Relaxed point defects in Zr3Fe4Si2Ge2 (Immm)

Each is one defect in a periodic cell, named by the atoms that it adds and removes. Nearby atoms may have rearranged, and its site needn't be the most stable one. Unless it was free, the lattice is the bulk crystal's, which may come from another functional.

One Zr vacancy (Fe24Ge12Si12Zr17, net moment 0.6 μB), relaxed in r2SCAN:
65
Lattice="-5.8566 3.2794 6.4951 -5.8566 3.2794 -6.4951 -0.0108 -13.1368 0" pbc="T T T"
Ge -5.878 -7.884 -6.478
Ge -5.846 1.306 -6.478
Fe -5.806 -4.481 -4.235
Fe -5.918 -2.097 -4.235
Fe -5.907 -8.602 -4.105
Fe -5.817 2.024 -4.105
Si -7.818 -3.381 -3.647
Si -3.906 -3.197 -3.647
Si -3.964 -9.8 -3.532
Si -7.76 3.222 -3.532
Si -5.858 -6.454 -2.86
Si -5.866 -0.124 -2.86
Fe -3.816 -5.301 -2.361
Fe -7.908 -1.277 -2.361
Fe -7.794 -7.806 -2.324
Fe -3.999 -7.763 -2.317
Fe -7.829 -5.371 -2.286
Fe -3.895 -1.207 -2.286
Fe -7.725 1.185 -2.317
Fe -3.93 1.228 -2.324
Zr -9.784 -3.367 -1.662
Zr -5.862 -3.289 -1.683
Zr -1.94 -3.211 -1.662
Zr -1.939 -9.813 -1.646
Zr -9.785 3.235 -1.646
Ge -7.811 -8.589 0.003
Ge -3.958 -8.566 -0.033
Zr -5.861 -6.582 -0.006
Zr -1.971 -6.572 -0.018
Ge -7.81 -4.619 -0.002
Ge -3.898 -4.584 -0.014
Ge -0.029 -4.598 -0.018
Ge -11.695 -1.98 -0.018
Ge -7.826 -1.994 -0.014
Ge -3.914 -1.959 -0.002
Zr -9.753 -0.006 -0.018
Zr -5.863 0.004 -0.006
Ge -7.766 1.988 -0.033
Ge -3.914 2.011 0.003
Zr -9.773 -6.601 0.062
Zr -1.951 0.023 0.062
Zr -9.772 -3.341 1.647
Zr -5.862 -3.289 1.646
Zr -1.952 -3.237 1.647
Zr -5.857 3.279 1.648
Zr -1.966 -9.737 1.656
Zr -9.758 3.159 1.656
Fe -3.958 -7.772 2.279
Fe -7.808 -5.389 2.296
Fe -3.856 -5.332 2.333
Fe -7.868 -1.246 2.333
Fe -3.916 -1.189 2.296
Fe -7.766 1.194 2.279
Fe -7.944 -7.825 2.359
Fe -3.78 1.247 2.359
Si -5.881 -6.588 2.846
Si -5.843 0.01 2.846
Si -3.932 -9.783 3.647
Si -7.813 -3.351 3.62
Si -3.911 -3.227 3.62
Si -7.793 3.205 3.647
Fe -5.912 -8.633 4.203
Fe -5.859 -4.513 4.175
Fe -5.865 -2.065 4.175
Fe -5.812 2.055 4.203

One Fe vacancy (Fe23Ge12Si12Zr18, net moment 2.2 μB), relaxed in r2SCAN:
65
Lattice="-5.8566 3.2794 6.4951 -5.8566 3.2794 -6.4951 -0.0108 -13.1368 0" pbc="T T T"
Ge -5.865 -5.321 -6.466
Ge -5.868 1.323 -6.478
Ge -5.907 -7.942 -6.445
Fe -5.89 -2.109 -4.211
Fe -5.9 -4.6 -4.112
Fe -5.898 2.034 -4.126
Si -4.006 -9.708 -3.661
Si -7.763 3.366 -3.673
Si -7.821 -3.291 -3.607
Si -3.931 -3.212 -3.626
Si -5.867 -0.118 -2.851
Si -5.876 -6.741 -2.817
Fe -7.696 1.26 -2.361
Fe -3.917 1.266 -2.355
Fe -7.964 -7.773 -2.279
Fe -7.714 -5.344 -2.321
Fe -3.907 -5.317 -2.312
Fe -7.927 -1.232 -2.322
Fe -3.896 -1.206 -2.281
Fe -3.872 -7.75 -2.249
Zr -5.883 -9.667 -1.686
Zr -9.762 3.217 -1.658
Zr -1.978 -9.852 -1.648
Zr -9.798 -3.404 -1.635
Zr -1.966 -3.271 -1.642
Zr -5.868 -3.198 -1.637
Ge -7.864 -8.535 0.038
Ge -3.891 -8.526 0.031
Zr -9.785 -6.596 -0.002
Zr -1.938 -6.574 0.021
Zr -5.869 -6.547 0.011
Ge -7.797 -4.604 0.012
Ge -3.916 -4.579 0.023
Ge -0.019 -4.598 0.001
Ge -7.86 -1.984 0.023
Ge -3.922 -1.964 0.012
Zr -9.792 -0.037 0.007
Zr -5.868 0.026 -0.001
Zr -2.011 -0.004 -0.026
Ge -7.794 1.978 -0.013
Ge -3.955 2.014 -0.015
Zr -1.981 -9.898 1.676
Zr -5.878 -9.769 1.654
Zr -9.788 -3.417 1.685
Zr -1.951 -3.266 1.652
Zr -5.87 -3.228 1.671
Zr -9.792 3.194 1.657
Fe -3.907 -7.759 2.298
Fe -7.777 -5.346 2.341
Fe -3.904 -1.176 2.295
Fe -7.738 1.217 2.33
Fe -3.87 1.268 2.336
Fe -7.95 -7.791 2.368
Fe -3.884 -5.303 2.37
Fe -7.927 -1.244 2.357
Si -5.877 -6.624 2.86
Si -5.864 -0.071 2.858
Si -3.904 -3.174 3.641
Si -7.826 3.276 3.63
Si -3.944 -9.74 3.65
Si -7.811 -3.291 3.655
Fe -5.913 -8.637 4.201
Fe -5.86 -4.53 4.193
Fe -5.875 -2.08 4.213
Fe -5.874 2.032 4.154

One Ge vacancy (Fe24Ge11Si12Zr18, net moment 0.3 μB), relaxed in r2SCAN:
65
Lattice="-5.8566 3.2794 6.4951 -5.8566 3.2794 -6.4951 -0.0108 -13.1368 0" pbc="T T T"
Fe -5.981 -8.676 -4.324
Fe -5.77 -4.548 -4.21
Fe -5.944 -2.094 -4.196
Fe -5.765 2.052 -4.221
Si -3.921 -9.754 -3.644
Si -7.804 -3.41 -3.62
Si -3.923 -3.199 -3.629
Si -7.794 3.129 -3.629
Si -5.864 -6.648 -2.862
Si -5.855 -0.025 -2.845
Fe -7.92 -7.872 -2.352
Fe -3.835 -5.338 -2.367
Fe -3.788 1.243 -2.359
Fe -3.922 -7.79 -2.286
Fe -7.749 -5.418 -2.305
Fe -7.927 -1.297 -2.348
Fe -3.944 -1.215 -2.29
Fe -7.77 1.146 -2.286
Zr -1.956 -9.748 -1.652
Zr -5.862 -3.309 -1.654
Zr -1.948 -3.214 -1.659
Zr -9.767 3.141 -1.656
Zr -5.843 3.252 -1.662
Zr -9.813 -3.493 -1.637
Ge -7.839 -8.601 0
Ge -3.928 -8.535 0
Zr -9.806 -6.633 0
Zr -5.876 -6.6 0
Zr -1.903 -6.593 0
Ge -7.82 -4.664 0
Ge -3.887 -4.608 0
Ge -0.022 -4.617 0
Ge -11.687 -2.124 0
Ge -7.835 -2.037 0
Ge -3.896 -1.961 0
Zr -9.806 -0.097 0
Zr -5.844 -0.022 0
Zr -1.859 0.031 0
Ge -7.799 1.911 0
Ge -3.85 1.969 0
Ge -11.685 4.531 0
Zr -9.813 -3.493 1.637
Zr -1.956 -9.748 1.652
Zr -5.862 -3.309 1.654
Zr -1.948 -3.214 1.659
Zr -9.767 3.141 1.656
Zr -5.843 3.252 1.662
Fe -3.922 -7.79 2.286
Fe -7.749 -5.418 2.305
Fe -7.927 -1.297 2.348
Fe -3.944 -1.215 2.29
Fe -7.77 1.146 2.286
Fe -7.92 -7.872 2.352
Fe -3.835 -5.338 2.367
Fe -3.788 1.243 2.359
Si -5.855 -0.025 2.845
Si -5.864 -6.648 2.862
Si -3.921 -9.754 3.644
Si -7.804 -3.41 3.62
Si -3.923 -3.199 3.629
Si -7.794 3.129 3.629
Fe -5.77 -4.548 4.21
Fe -5.944 -2.094 4.196
Fe -5.765 2.052 4.221
Fe -5.981 -8.676 4.324

One Si vacancy (Fe24Ge12Si11Zr18), relaxed in r2SCAN:
65
Lattice="-5.8566 3.2794 6.4951 -5.8566 3.2794 -6.4951 -0.0108 -13.1368 0" pbc="T T T"
Ge -5.887 -7.838 -6.463
Ge -5.864 -1.303 -6.484
Fe -5.866 -4.449 -4.206
Fe -5.631 2.144 -4.173
Fe -5.71 -8.596 -4.089
Fe -5.866 -2.038 -4.143
Si -7.851 -3.358 -3.626
Si -3.909 -3.287 -3.618
Si -7.715 3.2 -3.631
Si -5.885 -6.412 -2.824
Si -5.828 0.072 -2.833
Fe -7.776 -7.823 -2.307
Fe -4.082 -7.775 -2.282
Fe -7.873 -5.352 -2.254
Fe -3.824 -5.319 -2.316
Fe -3.993 -1.256 -2.316
Fe -7.841 -1.25 -2.321
Fe -7.78 1.195 -2.29
Fe -3.735 1.201 -2.282
Zr -2.029 -9.745 -1.645
Zr -5.885 -3.375 -1.644
Zr -9.803 -3.275 -1.639
Zr -1.932 -3.199 -1.644
Zr -5.788 3.17 -1.645
Zr -9.727 3.26 -1.639
Ge -7.797 -8.594 0.032
Ge -3.96 -8.531 0.042
Ge -0.025 -8.512 0.007
Zr -5.907 -6.586 0.033
Zr -1.975 -6.538 0.018
Ge -7.855 -4.599 0.031
Ge -3.898 -4.595 0.015
Ge -7.81 -1.991 0.012
Ge -3.919 -1.98 0.015
Zr -9.765 -0.008 0.013
Zr -5.842 -0.036 0.018
Zr -1.91 0.012 0.033
Ge -7.792 1.937 0.007
Ge -3.857 1.957 0.042
Ge -11.675 4.583 0.03
Zr -9.771 -6.576 0.137
Zr -1.976 -9.735 1.686
Zr -5.873 -3.348 1.673
Zr -9.788 -3.225 1.672
Zr -1.944 -3.227 1.673
Zr -9.743 3.209 1.672
Zr -5.841 3.161 1.686
Fe -8.043 -5.439 2.322
Fe -3.879 -5.346 2.345
Fe -3.938 -1.229 2.345
Fe -7.807 1.154 2.289
Fe -7.974 -7.836 2.406
Fe -4.066 -7.802 2.381
Fe -7.808 -1.257 2.353
Fe -3.752 1.227 2.381
Si -5.959 -6.494 2.864
Si -5.823 0.062 2.87
Si -3.914 -9.856 3.691
Si -7.846 -3.366 3.662
Si -3.909 -3.287 3.653
Si -7.789 3.118 3.671
Fe -5.909 -8.609 4.188
Fe -5.894 -4.49 4.205
Fe -5.833 -2.045 4.175
Fe -5.801 2.057 4.241
